Relaxed point defects in ScPO4 (I41/amd)

Each is one defect in a periodic cell, named by the atoms that it adds and removes. Nearby atoms may have rearranged, and its site needn't be the most stable one. Unless it was free, the lattice is the bulk crystal's, which may come from another functional.

One interstitial Na atom (NaO168P42Sc42, charge +1), loosely relaxed in r2SCAN:
253
Lattice="0 13.1808 5.7934 13.1808 6.5904 0 3.2952 3.2952 -14.4835" pbc="T T T"
P 6.744 5.026 -13.756
O 16.155 10.41 -13.276
O 6.678 6.185 -12.766
O 13.169 10.356 -12.796
P 3.14 5.023 -12.316
Sc 13.142 8.243 -12.302
Sc 6.59 8.274 -12.307
O 4.483 8.244 -11.843
O 8.693 8.247 -11.827
O 11.063 8.254 -11.833
O 15.289 14.836 -11.829
O 4.426 4.897 -11.465
O 8.684 11.54 -11.331
O 11.051 11.532 -11.338
O 15.219 11.662 -11.274
P 3.301 8.236 -10.866
P 9.88 8.249 -10.856
Sc 6.588 11.535 -10.863
P 9.893 14.834 -10.859
Sc 6.666 4.977 -10.85
Sc 13.13 11.545 -10.848
O 6.59 7.057 -10.384
O 6.588 9.43 -10.381
O 13.177 9.429 -10.39
O 6.587 13.638 -10.382
O 13.17 13.647 -10.389
O 13.192 16.02 -10.387
O 3.259 2.833 -9.932
O 3.325 7.045 -9.899
O 9.895 7.064 -9.884
O 3.304 9.417 -9.888
O 9.879 9.435 -9.885
O 9.903 13.646 -9.888
O 9.893 16.02 -9.883
O 16.457 20.219 -9.889
Sc 3.28 4.941 -9.407
P 6.593 8.242 -9.41
P 13.175 8.244 -9.413
Sc 3.299 11.495 -9.425
Sc 9.879 11.538 -9.409
P 6.612 14.811 -9.4
P 13.191 14.832 -9.418
O 5.409 4.931 -8.985
O 7.78 4.938 -8.946
O 5.404 11.515 -8.928
O 7.777 11.52 -8.936
O 11.983 11.536 -8.931
O 14.358 11.531 -8.922
O 12.013 18.121 -8.94
O 14.382 18.132 -8.941
O 14.382 14.821 -8.451
O 5.407 8.238 -8.44
O 7.781 8.236 -8.443
O 11.994 8.25 -8.436
O 14.367 8.242 -8.446
O 5.427 14.809 -8.413
O 7.806 14.766 -8.434
O 12.01 14.841 -8.439
O 14.315 21.392 -8.449
P 6.58 4.936 -7.984
Sc 3.305 8.218 -7.968
Sc 9.889 8.245 -7.962
P 6.595 11.495 -7.967
P 13.17 11.535 -7.957
Sc 3.14 14.679 -7.995
Sc 9.928 14.836 -7.973
P 13.198 18.124 -7.965
O 3.298 3.749 -7.505
O 3.301 6.118 -7.501
O 9.892 6.134 -7.489
O 3.297 10.312 -7.49
O 9.879 10.35 -7.486
O 3.293 12.673 -7.5
O 9.89 12.725 -7.486
O 9.897 16.949 -7.481
O 9.919 19.32 -7.481
Na 4.942 16.547 -7.247
O 6.575 6.122 -7.013
O 6.595 10.315 -6.994
O 13.165 10.35 -6.983
O 6.598 12.675 -6.981
O 13.171 12.723 -6.988
O 13.205 16.937 -6.998
O 6.909 17.002 -7.003
O 13.189 19.313 -6.997
P 3.294 4.932 -6.524
Sc 6.592 8.217 -6.519
Sc 13.181 8.245 -6.511
P 3.298 11.491 -6.515
P 9.885 11.536 -6.515
Sc 6.746 14.681 -6.488
Sc 13.206 14.831 -6.518
P 9.923 18.135 -6.509
O 4.46 14.809 -6.071
O 2.118 8.226 -6.046
O 4.487 8.224 -6.042
O 8.699 8.237 -6.042
O 11.074 8.244 -6.033
O 8.753 14.806 -6.036
O 11.112 14.836 -6.041
O 15.263 21.353 -6.05
O 2.106 4.937 -5.557
O 4.479 4.933 -5.552
O 4.489 11.509 -5.555
O 8.696 11.541 -5.544
O 11.069 11.534 -5.541
O 11.114 18.124 -5.545
O 15.297 18.103 -5.544
O 8.756 18.166 -5.508
Sc 6.585 4.935 -5.076
P 3.301 8.229 -5.07
P 9.883 8.24 -5.068
Sc 6.593 11.491 -5.056
Sc 13.178 11.541 -5.067
P 3.276 14.806 -5.083
P 9.939 14.83 -5.058
Sc 13.197 18.125 -5.066
O 6.583 7.04 -4.598
O 6.585 9.41 -4.598
O 13.194 9.429 -4.573
O 6.612 13.625 -4.595
O 13.191 13.649 -4.591
O 6.593 15.997 -4.648
O 13.2 16.021 -4.595
O 13.167 20.237 -4.591
O 3.292 2.83 -4.095
O 3.294 7.045 -4.098
O 9.881 7.055 -4.094
O 3.298 9.417 -4.101
O 9.876 9.427 -4.095
O 3.301 13.632 -4.102
O 9.924 13.645 -4.091
O 9.913 16.021 -4.1
Sc 3.289 4.944 -3.625
P 6.58 8.224 -3.625
P 13.191 8.243 -3.605
Sc 3.299 11.521 -3.615
Sc 9.886 11.535 -3.619
P 6.594 14.833 -3.637
P 13.191 14.836 -3.621
Sc 9.917 18.136 -3.613
O 7.766 4.95 -3.154
O 5.404 11.523 -3.152
O 5.394 4.936 -3.149
O 1.182 4.96 -3.15
O 7.775 11.521 -3.149
O 11.991 11.545 -3.147
O 12.009 18.13 -3.139
O 14.377 18.132 -3.139
O 5.393 8.229 -2.655
O 7.764 8.23 -2.653
O 5.403 14.836 -2.676
O 7.78 14.845 -2.669
O 1.18 1.643 -2.603
O 11.991 8.238 -2.642
O 12.004 14.842 -2.649
O 14.374 14.836 -2.645
P 6.582 4.945 -2.178
Sc 3.291 8.239 -2.172
Sc 9.853 8.246 -2.178
P 6.589 11.528 -2.175
P 13.178 11.55 -2.178
Sc 3.291 14.821 -2.175
Sc 9.896 14.835 -2.17
P 13.192 18.133 -2.164
O 3.263 3.76 -1.695
O 3.285 6.135 -1.701
O 9.857 6.131 -1.694
O 3.295 10.349 -1.692
O 9.872 10.357 -1.702
O 3.299 12.718 -1.696
O 9.879 12.728 -1.7
O 9.894 16.945 -1.697
O 6.594 3.761 -1.204
O 6.574 6.131 -1.205
O 6.585 10.345 -1.2
O 13.179 10.362 -1.207
O 6.59 12.721 -1.214
O 13.179 12.735 -1.203
O 6.578 16.932 -1.221
O 13.189 16.947 -1.192
O 13.186 19.319 -1.192
P 3.281 4.952 -0.727
Sc 6.569 8.237 -0.725
Sc 13.103 8.277 -0.739
P 3.295 11.534 -0.718
P 9.877 11.542 -0.728
Sc 6.596 14.825 -0.732
Sc 13.183 14.845 -0.727
P 9.889 18.129 -0.722
O 11.013 8.279 -0.286
O 4.485 14.826 -0.25
O 8.704 14.834 -0.257
O 11.076 14.834 -0.252
O 2.103 8.247 -0.242
O 4.472 8.244 -0.247
O 8.655 8.236 -0.249
O 2.111 14.826 -0.25
O 2.162 1.606 -0.123
O 8.662 4.944 0.248
O 4.472 4.956 0.24
O 8.693 11.541 0.245
O 11.065 11.543 0.244
O 8.696 18.128 0.242
O 2.101 4.955 0.252
O 2.11 11.537 0.258
O 4.482 11.535 0.255
O 11.072 18.132 0.256
Sc 6.568 4.95 0.724
P 9.845 8.247 0.715
P 3.289 8.251 0.728
Sc 6.59 11.534 0.724
Sc 13.171 11.573 0.716
P 3.298 14.826 0.722
P 9.889 14.833 0.719
Sc 13.182 18.133 0.731
O 6.566 7.054 1.204
O 6.574 9.429 1.205
O 13.091 9.478 1.178
O 6.604 13.641 1.187
O 13.182 13.658 1.198
O 6.602 16.014 1.187
O 13.181 16.031 1.214
O 13.192 20.238 1.217
O 3.29 7.065 1.701
O 3.291 9.435 1.702
O 9.849 9.432 1.688
O 3.294 13.645 1.706
O 9.89 13.647 1.692
O 9.892 16.019 1.692
P 6.569 8.241 2.173
Sc 3.301 11.538 2.177
Sc 9.882 11.538 2.169
P 6.601 14.827 2.159
P 13.182 14.839 2.176
Sc 9.876 18.128 2.168
O 7.779 11.543 2.647
O 1.189 11.548 2.678
O 5.406 11.537 2.659
O 11.992 18.146 2.67
O 5.414 14.825 3.126
O 7.787 14.829 3.135
O 11.996 14.825 3.147
O 1.187 8.24 3.15
Sc 3.309 14.836 3.609
Sc 9.893 14.827 3.612
P 13.178 18.134 3.638
O 3.332 12.724 4.141
O 9.847 16.936 4.089
O 13.179 19.295 4.65
Sc 6.639 14.841 5.053
P 9.833 18.12 5.057
O 4.55 14.961 5.479

One interstitial Li atom (LiO168P42Sc42, charge +1), relaxed in r2SCAN:
253
Lattice="0 13.1808 5.7934 13.1808 6.5904 0 3.2952 3.2952 -14.4835" pbc="T T T"
P 6.662 4.984 -13.749
O 3.183 3.771 -13.295
O 6.642 6.152 -12.771
O 13.184 10.346 -12.791
P 3.224 4.98 -12.321
Sc 13.154 8.237 -12.303
Sc 6.589 8.262 -12.306
O 4.481 8.234 -11.842
O 8.694 8.24 -11.829
O 11.066 8.242 -11.832
O 15.289 14.826 -11.833
O 4.483 4.876 -11.443
O 8.69 11.54 -11.332
O 11.062 11.531 -11.337
O 15.267 11.576 -11.315
P 3.298 8.229 -10.867
P 9.881 8.24 -10.857
Sc 6.586 11.541 -10.859
Sc 13.155 11.536 -10.855
P 9.883 14.829 -10.859
Sc 6.631 4.963 -10.837
O 6.588 7.056 -10.384
O 6.588 9.43 -10.382
O 13.185 9.423 -10.389
O 13.177 13.641 -10.389
O 6.539 13.66 -10.351
O 13.187 16.014 -10.387
O 3.275 2.848 -9.905
O 3.315 7.035 -9.903
O 9.887 7.053 -9.887
O 3.299 9.41 -9.889
O 9.882 9.426 -9.886
O 3.288 13.634 -9.894
O 9.887 13.643 -9.885
O 9.881 16.015 -9.885
Sc 3.285 4.941 -9.398
P 6.591 8.242 -9.41
P 13.184 8.237 -9.415
Sc 3.295 11.502 -9.426
Sc 9.882 11.532 -9.411
P 13.188 14.827 -9.417
P 6.583 14.854 -9.396
O 5.406 4.934 -8.96
O 7.777 4.941 -8.937
O 5.399 11.522 -8.934
O 7.773 11.535 -8.937
O 11.991 11.532 -8.935
O 14.365 11.53 -8.933
O 12.002 18.119 -8.939
O 14.375 18.132 -8.938
O 5.405 8.237 -8.439
O 7.778 8.237 -8.44
O 12 8.24 -8.441
O 14.376 8.232 -8.45
O 7.774 14.809 -8.428
O 12.003 14.831 -8.441
O 14.377 14.82 -8.448
O 5.396 14.936 -8.403
O 14.327 21.399 -8.449
P 6.584 4.937 -7.969
Sc 3.302 8.226 -7.964
Sc 9.889 8.239 -7.964
P 6.588 11.515 -7.967
P 13.178 11.532 -7.961
Sc 3.172 14.726 -8.007
Sc 9.912 14.828 -7.972
P 13.188 18.123 -7.965
O 3.297 3.751 -7.494
O 3.298 6.122 -7.493
O 9.887 6.129 -7.49
O 3.295 10.333 -7.492
O 9.881 10.348 -7.489
O 3.309 12.701 -7.488
O 9.887 12.721 -7.488
O 9.885 16.939 -7.486
O 9.894 19.309 -7.486
Li 4.947 16.508 -7.274
O 6.578 6.123 -6.999
O 6.594 10.336 -6.991
O 13.178 10.345 -6.99
O 6.579 12.704 -6.992
O 13.179 12.719 -6.991
O 13.193 16.937 -6.995
O 6.703 16.954 -6.982
O 13.182 19.31 -6.995
P 3.295 4.936 -6.517
Sc 6.593 8.226 -6.515
Sc 13.183 8.24 -6.518
P 3.3 11.511 -6.514
P 9.886 11.533 -6.516
Sc 6.71 14.729 -6.475
Sc 13.199 14.827 -6.516
P 9.9 18.125 -6.513
O 4.49 14.935 -6.086
O 15.293 21.397 -6.056
O 2.116 8.233 -6.042
O 4.486 8.232 -6.04
O 8.701 8.235 -6.042
O 11.076 8.238 -6.038
O 8.739 14.812 -6.035
O 11.099 14.83 -6.039
O 2.107 4.938 -5.548
O 4.48 4.936 -5.546
O 4.489 11.517 -5.549
O 8.697 11.539 -5.545
O 11.07 11.531 -5.542
O 8.719 18.129 -5.53
O 11.087 18.121 -5.543
O 15.296 18.121 -5.544
Sc 6.585 4.937 -5.068
P 3.3 8.235 -5.067
P 9.887 8.236 -5.069
Sc 6.594 11.504 -5.057
Sc 13.179 11.536 -5.069
P 9.925 14.825 -5.057
P 3.306 14.851 -5.09
Sc 13.188 18.121 -5.067
O 6.588 7.043 -4.593
O 6.59 9.415 -4.592
O 13.194 9.425 -4.586
O 6.598 13.633 -4.59
O 13.189 13.644 -4.59
O 6.614 16.002 -4.607
O 13.193 16.017 -4.591
O 13.18 20.233 -4.597
O 3.293 2.832 -4.097
O 3.296 7.05 -4.095
O 9.886 7.05 -4.096
O 3.299 9.424 -4.097
O 9.883 9.423 -4.096
O 9.911 13.64 -4.09
O 3.349 13.656 -4.135
O 9.904 16.015 -4.094
Sc 3.29 4.946 -3.621
P 6.586 8.228 -3.619
P 13.188 8.238 -3.618
Sc 3.3 11.532 -3.621
Sc 9.887 11.53 -3.617
P 6.6 14.828 -3.617
P 13.189 14.831 -3.619
Sc 9.902 18.127 -3.614
O 1.185 4.947 -3.147
O 5.393 4.935 -3.144
O 7.767 4.943 -3.148
O 5.405 11.529 -3.147
O 7.777 11.527 -3.144
O 11.993 11.535 -3.146
O 12.002 18.127 -3.143
O 14.374 18.133 -3.143
O 11.994 8.239 -2.65
O 5.408 14.835 -2.656
O 1.183 1.642 -2.625
O 5.399 8.233 -2.649
O 7.772 8.231 -2.648
O 7.784 14.823 -2.648
O 12.002 14.833 -2.647
O 14.373 14.832 -2.644
P 6.581 4.941 -2.174
Sc 3.294 8.24 -2.169
Sc 9.868 8.239 -2.178
P 6.59 11.529 -2.171
P 13.179 11.54 -2.176
Sc 3.299 14.827 -2.176
Sc 9.895 14.827 -2.164
P 13.188 18.129 -2.17
O 3.27 3.747 -1.685
O 3.287 6.127 -1.696
O 9.868 6.127 -1.698
O 9.88 10.346 -1.696
O 3.296 10.352 -1.697
O 3.298 12.724 -1.705
O 9.882 12.719 -1.696
O 9.887 16.938 -1.698
O 6.585 3.755 -1.201
O 6.578 6.127 -1.201
O 6.587 10.345 -1.198
O 13.18 10.352 -1.204
O 6.588 12.718 -1.204
O 13.179 12.725 -1.201
O 6.582 16.931 -1.208
O 13.186 16.942 -1.199
O 13.183 19.316 -1.198
P 3.284 4.944 -0.722
Sc 6.58 8.236 -0.722
Sc 13.136 8.261 -0.749
P 3.295 11.54 -0.726
P 9.88 11.533 -0.724
Sc 6.595 14.823 -0.721
Sc 13.183 14.837 -0.726
P 9.885 18.123 -0.725
O 11.05 8.244 -0.262
O 2.11 14.828 -0.253
O 4.484 14.827 -0.25
O 2.106 8.25 -0.241
O 4.476 8.248 -0.243
O 8.682 8.232 -0.248
O 8.7 14.828 -0.249
O 11.075 14.829 -0.248
O 2.106 1.578 -0.14
O 4.473 4.946 0.248
O 8.672 4.942 0.247
O 2.108 11.543 0.247
O 4.48 11.542 0.248
O 8.695 11.533 0.249
O 11.067 11.533 0.248
O 8.695 18.122 0.244
O 11.07 18.125 0.249
O 2.102 4.943 0.255
Sc 6.573 4.945 0.725
P 9.868 8.237 0.721
P 3.292 8.251 0.73
Sc 6.587 11.53 0.725
Sc 13.173 11.555 0.719
P 3.296 14.829 0.719
P 9.887 14.828 0.724
Sc 13.179 18.127 0.719
O 6.576 7.052 1.204
O 6.583 9.425 1.204
O 13.128 9.444 1.184
O 6.591 13.638 1.197
O 13.181 13.648 1.199
O 6.593 16.012 1.196
O 13.182 16.022 1.206
O 13.19 20.233 1.207
O 3.291 7.063 1.702
O 3.292 9.436 1.707
O 9.873 9.421 1.695
O 3.292 13.645 1.697
O 9.887 13.641 1.696
O 9.887 16.014 1.696
P 6.579 8.239 2.175
Sc 3.292 11.54 2.171
Sc 9.881 11.533 2.171
P 6.593 14.825 2.167
P 13.18 14.833 2.172
Sc 9.875 18.122 2.165
O 7.771 11.536 2.65
O 11.987 18.122 2.648
O 1.183 11.546 2.657
O 5.396 11.528 2.658
O 1.185 8.238 3.147
O 5.405 14.827 3.138
O 7.779 14.825 3.142
O 11.994 14.826 3.145
Sc 3.305 14.833 3.602
Sc 9.887 14.824 3.615
P 13.172 18.126 3.617
O 3.319 12.738 4.111
O 9.858 16.933 4.09
O 13.157 19.299 4.609
Sc 6.614 14.833 5.061
P 9.845 18.118 5.058
O 4.503 14.878 5.52

One interstitial Zn atom (O64P16Sc16Zn, charge +2), loosely relaxed in r2SCAN:
97
Lattice="6.5904 -6.5904 5.7934 6.5904 6.5904 5.7934 -6.5904 -6.5904 5.7934" pbc="T T T"
O -1.186 -1.689 2.628
O 1.198 -1.565 2.608
P -0.008 -1.624 3.608
Sc 3.371 1.695 3.671
O 3.307 -2.842 4.116
O 3.313 -0.466 4.054
O 0.065 -2.811 4.56
O -0.029 -0.425 4.554
Sc 0.034 -4.929 5.055
P 3.299 -1.625 5.069
O 4.46 -4.918 5.525
O -2.071 -4.821 5.486
O 2.115 1.639 5.51
O 2.099 -4.947 5.55
O 4.486 1.668 5.552
O -4.476 -4.996 5.692
O 2.108 -1.61 6.028
O 4.483 -1.617 6.036
Sc 6.402 4.769 6.445
P 3.286 -4.926 6.52
P -3.173 -4.833 6.512
Sc 0.002 -1.635 6.518
Sc 6.592 -1.61 6.522
P 3.283 1.655 6.511
O -0.029 -6.109 6.989
O 6.39 -6.079 7
O 0.013 -3.736 6.996
O 6.507 -3.702 6.969
O 6.582 0.453 6.986
O 6.615 2.81 6.98
Zn -4.941 -6.553 7.232
O -3.093 -6.077 7.482
O 3.322 -6.11 7.492
O -3.212 -3.7 7.512
O 3.284 -3.736 7.485
O 3.283 0.475 7.488
O 3.264 2.845 7.478
Sc -3.108 -8.413 8.038
Sc 3.276 -8.217 7.978
P 0.009 -4.925 7.962
P 6.47 -4.835 7.97
Sc 3.294 -1.635 7.963
P 6.591 1.627 7.963
O -1.133 -8.26 8.446
O 1.217 -8.205 8.439
O -1.188 -1.617 8.445
O 7.767 -1.63 8.434
O 1.189 -1.61 8.454
O 5.387 -1.649 8.457
O 7.772 -4.996 8.789
O 1.196 -4.947 8.931
O 7.777 1.629 8.931
O 5.402 1.66 8.918
O -1.165 -4.916 8.956
O 5.366 -4.824 8.995
P 0.052 -8.231 9.422
Sc 3.262 -4.93 9.426
P -0.003 -1.625 9.412
P 6.585 -1.639 9.414
Sc 9.867 1.623 9.427
Sc 3.307 1.667 9.37
O 3.261 -9.423 9.894
O 3.316 -7.045 9.885
O 3.233 -2.812 9.92
O 9.841 -2.825 9.889
O 9.872 -0.454 9.892
O 3.326 -0.425 9.929
O 0.045 -9.415 10.387
O 0.014 -7.044 10.382
O -0.012 -2.84 10.366
O 6.623 -2.834 10.381
O -0.017 -0.466 10.428
O 6.571 -0.454 10.391
Sc -0.077 -11.485 10.81
Sc 0.019 -4.967 10.848
P 3.301 -8.229 10.862
Sc 6.578 -4.924 10.904
P 3.305 -1.625 10.872
P 9.833 -1.64 10.853
O 2.109 -4.961 11.344
O 4.484 -4.93 11.357
O 2.119 -8.22 11.841
O 4.499 -8.24 11.817
O 11.018 -1.669 11.829
O 8.669 -1.615 11.837
O 4.481 -1.689 11.854
O 2.098 -1.568 11.871
P 3.295 -4.964 12.312
Sc 6.61 -1.627 12.297
O 6.602 -6.115 12.786
O 6.622 -3.745 12.797
O 3.304 -6.138 13.289
O 3.271 -3.78 13.295
Sc 3.294 -8.199 13.753
P 6.603 -4.935 13.764
O 5.4 -4.923 14.723
O 7.771 -4.951 14.765

One interstitial Zn atom (O64P16Sc16Zn), loosely relaxed in r2SCAN:
97
Lattice="6.5904 -6.5904 5.7934 6.5904 6.5904 5.7934 -6.5904 -6.5904 5.7934" pbc="T T T"
Zn 1.511 -0.038 2.016
O -1.137 -1.688 2.643
O 1.201 -2.312 2.915
Sc 3.394 1.707 3.649
P -0.01 -1.83 3.684
O 3.44 -2.844 4.13
O 3.265 -0.454 4.077
O 0.099 -0.525 4.518
O -0.26 -2.886 4.771
Sc -0.01 -4.957 5.082
P 3.313 -1.638 5.061
O -2.107 -4.859 5.473
O 2.076 -4.932 5.543
O 4.439 -4.929 5.49
O 2.109 1.665 5.501
O -4.493 -4.936 5.645
O 4.475 1.64 5.552
O 2.109 -1.693 6.011
O 4.481 -1.555 6.055
P -3.223 -4.851 6.505
P 3.278 -4.932 6.494
Sc -0.009 -1.654 6.54
Sc 6.588 -1.571 6.49
P 3.273 1.653 6.51
Sc 6.62 4.846 6.53
O -0.018 -6.116 7.006
O 6.285 -5.926 6.979
O -0.004 -3.747 7.048
O 6.461 -3.586 6.977
O 6.596 0.445 6.977
O 6.567 2.777 6.955
O 3.303 -6.113 7.473
O -3.055 -6.026 7.482
O -3.24 -3.679 7.488
O 3.3 -3.745 7.456
O 3.243 0.47 7.481
O 3.274 2.84 7.479
P 6.405 -4.738 7.948
Sc -3.288 -8.35 7.954
Sc 3.323 -8.227 7.963
P 0.009 -4.942 7.987
Sc 3.303 -1.643 7.951
P 6.579 1.62 7.96
O -1.158 -8.217 8.414
O 1.214 -8.229 8.432
O 1.2 -1.626 8.444
O 7.786 -1.621 8.446
O -1.175 -1.592 8.461
O 5.408 -1.596 8.462
O 7.705 -4.849 8.815
O 1.204 -4.964 8.943
O 5.38 1.629 8.908
O 7.748 1.588 8.946
O -1.156 -4.931 8.989
O 5.336 -4.784 9.016
P 0.018 -8.227 9.39
Sc 3.259 -4.938 9.412
P 0.02 -1.626 9.427
P 6.602 -1.629 9.419
Sc 3.288 1.645 9.401
Sc 9.86 1.656 9.411
O 3.367 -2.851 9.809
O 3.3 -9.413 9.896
O 3.311 -7.044 9.869
O 9.901 -2.819 9.898
O 3.283 -0.469 9.916
O 9.886 -0.447 9.901
O 0.001 -9.412 10.36
O 0.016 -7.039 10.363
O 0.002 -2.846 10.353
O 6.628 -2.831 10.379
O 0.046 -0.456 10.423
O 6.599 -0.459 10.412
Sc -0.054 -11.501 10.828
P 3.331 -1.705 10.83
P 3.296 -8.217 10.861
Sc 0.018 -4.94 10.868
Sc 6.581 -4.948 10.873
P 9.895 -1.631 10.873
O 2.122 -4.954 11.334
O 4.491 -4.984 11.359
O 2.097 -8.224 11.815
O 2.144 -1.865 11.764
O 4.517 -1.689 11.8
O 8.707 -1.638 11.84
O 11.079 -1.638 11.841
O 4.463 -8.164 11.854
P 3.299 -4.979 12.316
Sc 6.6 -1.643 12.307
O 6.625 -6.127 12.763
O 6.603 -3.762 12.781
O 3.263 -6.157 13.29
O 3.312 -3.813 13.301
Sc 3.297 -8.201 13.769
P 6.601 -4.949 13.75
O 5.406 -4.973 14.71
O 7.775 -4.939 14.741

One interstitial Zn atom (O64P16Sc16Zn, charge -2), loosely relaxed in r2SCAN:
97
Lattice="6.5904 -6.5904 5.7934 6.5904 6.5904 5.7934 -6.5904 -6.5904 5.7934" pbc="T T T"
O 0.431 0.244 0.725
O 1.117 -1.735 2.619
O -1.281 -2.392 3.063
Sc 3.21 1.643 3.596
P -0.016 -1.826 3.659
O 3.316 -2.828 4.113
O 3.295 -0.463 4.057
O -0.095 -0.539 4.535
O 0.323 -2.882 4.757
Sc 0.022 -4.931 5.081
P 3.318 -1.624 5.062
O -4.403 -4.869 5.475
O 2.116 -4.902 5.481
O 4.468 1.615 5.513
O 4.486 -4.976 5.581
O -2.06 -4.919 5.565
O 2.106 1.607 5.563
O 2.157 -1.558 6.048
O 4.509 -1.619 6.029
Sc 6.692 4.907 6.337
P -3.28 -4.938 6.497
P 3.257 -4.89 6.497
Sc 0.024 -1.669 6.463
Sc 6.606 -1.658 6.51
P 3.308 1.623 6.513
O 6.583 2.767 6.943
O 0.016 -6.144 7
O 0.029 -3.788 7.017
O 6.614 -3.671 7.028
O 6.596 0.417 6.98
O -3.309 -6.139 7.45
O 3.284 -3.696 7.449
O 3.13 -6.051 7.478
O -3.322 -3.775 7.495
O 3.332 0.447 7.495
O 3.313 2.803 7.477
Zn 5.388 -6.559 7.71
P 6.6 1.612 7.945
Sc -3.318 -8.248 7.961
Sc 3.478 -8.244 7.973
P -0.001 -4.97 7.982
Sc 3.32 -1.624 7.968
P 6.355 -4.698 8.168
O -1.199 -1.8 8.319
O 1.199 -1.716 8.335
O -1.194 -8.254 8.44
O 1.186 -8.215 8.431
O 5.436 -1.613 8.527
O 7.805 -1.589 8.452
O -1.209 -4.984 8.924
O 5.432 1.558 8.937
O 7.797 1.643 8.901
O 1.173 -4.975 8.967
O 7.676 -4.845 9.028
O 5.343 -4.229 9.295
P -0.007 -1.744 9.281
P 0.007 -8.257 9.405
Sc 9.91 1.631 9.419
Sc 3.328 1.693 9.404
Sc 3.299 -4.911 9.465
P 6.654 -1.587 9.46
O 9.829 -2.863 9.849
O 3.096 -9.43 9.911
O 3.301 -7.044 9.91
O 3.246 -2.812 9.86
O 9.944 -0.49 9.875
O 3.299 -0.444 9.908
O -0.065 -0.523 10.147
O 0.038 -2.915 10.265
O 0.018 -9.435 10.378
O -0.009 -7.063 10.377
O 6.649 -0.388 10.41
O 6.787 -2.715 10.494
P 9.908 -1.689 10.838
Sc 0.094 -11.646 10.903
P 3.255 -8.249 10.854
Sc -0.018 -4.984 10.858
Sc 6.583 -4.87 10.92
P 3.345 -1.652 10.851
O 4.472 -4.979 11.405
O 2.109 -4.948 11.362
O 11.132 -1.796 11.73
O 4.467 -8.322 11.789
O 2.197 -1.728 11.848
O 4.553 -1.67 11.788
O 8.765 -1.619 11.845
O 2.102 -8.178 11.869
Sc 6.67 -1.624 12.343
P 3.281 -4.962 12.35
O 6.574 -6.146 12.785
O 6.611 -3.766 12.81
O 3.28 -6.15 13.314
O 3.295 -3.77 13.314
Sc 3.295 -8.264 13.736
P 6.595 -4.968 13.772
O 7.8 -4.99 14.71
O 5.401 -4.945 14.723

One interstitial Zn atom (O64P16Sc16Zn, charge -4), loosely relaxed in r2SCAN:
97
Lattice="6.5904 -6.5904 5.7934 6.5904 6.5904 5.7934 -6.5904 -6.5904 5.7934" pbc="T T T"
O 1.158 -1.887 2.702
O -1.209 -1.625 2.695
P -0.013 -1.708 3.639
Sc 3.358 1.706 3.821
O 3.25 -2.793 4.084
O 3.19 -0.426 4.174
O 0.087 -0.502 4.57
O -0.103 -2.859 4.657
Sc -0.072 -4.938 5.096
P 3.253 -1.638 5.078
O 4.29 -4.777 5.369
O -2.123 -4.971 5.574
O 1.985 -4.906 5.566
O 4.54 1.628 5.68
O 2.152 1.649 5.794
O 4.457 -1.612 6.029
O 2.092 -1.689 6.085
P 3.226 -4.905 6.459
Sc 6.571 -1.713 6.504
Sc -0.015 -1.634 6.509
Sc 6.635 5.054 6.521
O 5.757 -6.102 6.675
P 3.369 1.643 6.676
Zn -4.892 -6.103 6.883
P -3.019 -5.068 6.868
O 6.331 -3.704 6.92
O 0.011 -3.739 7.025
O 6.63 0.443 7.014
O 6.569 2.817 7.013
O 0.065 -6.1 7.089
O 3.244 -6.109 7.414
O 3.322 -3.747 7.457
O -2.932 -3.689 7.625
O 3.376 0.437 7.614
O 3.398 2.852 7.605
P 6.478 -5.098 7.676
Sc -3.357 -8.114 7.929
O -2.438 -6.105 7.889
Sc 3.311 -8.239 7.975
P 0.098 -4.889 8.04
Sc 3.312 -1.647 7.972
P 6.572 1.636 7.982
O -1.174 -8.267 8.417
O 1.198 -8.249 8.431
O 1.197 -1.71 8.427
O -1.171 -1.6 8.424
O 5.41 -1.544 8.432
O 7.779 -1.66 8.463
O 5.501 -5.01 8.929
O 1.343 -4.885 8.929
O 5.405 1.616 8.965
O 7.763 1.659 8.952
O -0.974 -4.764 9.121
O 8.066 -4.67 9.296
P -0.004 -8.206 9.386
Sc 3.422 -4.964 9.381
P 0.011 -1.641 9.4
P 6.582 -1.609 9.412
Sc 9.818 1.7 9.355
Sc 3.11 1.641 9.586
O 3.492 -2.882 9.787
O 3.32 -9.406 9.91
O 3.251 -7.049 9.89
O 9.939 -2.774 9.939
O 3.181 -0.536 9.93
O 9.863 -0.415 9.936
O 0.02 -7.012 10.345
O 0.049 -0.422 10.295
O -0.046 -9.374 10.357
O -0.039 -2.786 10.402
O 6.498 -2.77 10.389
O 6.614 -0.427 10.397
Sc -0.152 -11.485 10.678
Sc 6.76 -4.907 10.696
P 3.293 -1.768 10.832
O 1.733 -11.417 10.95
P 3.286 -8.23 10.874
Sc 0.07 -4.889 10.92
P 9.875 -1.604 10.903
O 2.127 -4.956 11.328
O 4.482 -4.98 11.317
O 2.109 -2.109 11.694
O 2.106 -8.271 11.85
O 4.477 -8.174 11.827
O 4.453 -1.608 11.822
O 8.663 -1.649 11.844
O 11.035 -1.651 11.883
P 3.312 -4.961 12.299
Sc 6.548 -1.631 12.311
O 6.507 -6.149 12.68
O 6.475 -3.727 12.657
O 3.265 -6.154 13.268
O 3.32 -3.78 13.275
P 6.518 -4.93 13.596
Sc 3.316 -8.29 13.792
O 7.744 -4.899 14.455
O 5.346 -4.94 14.596
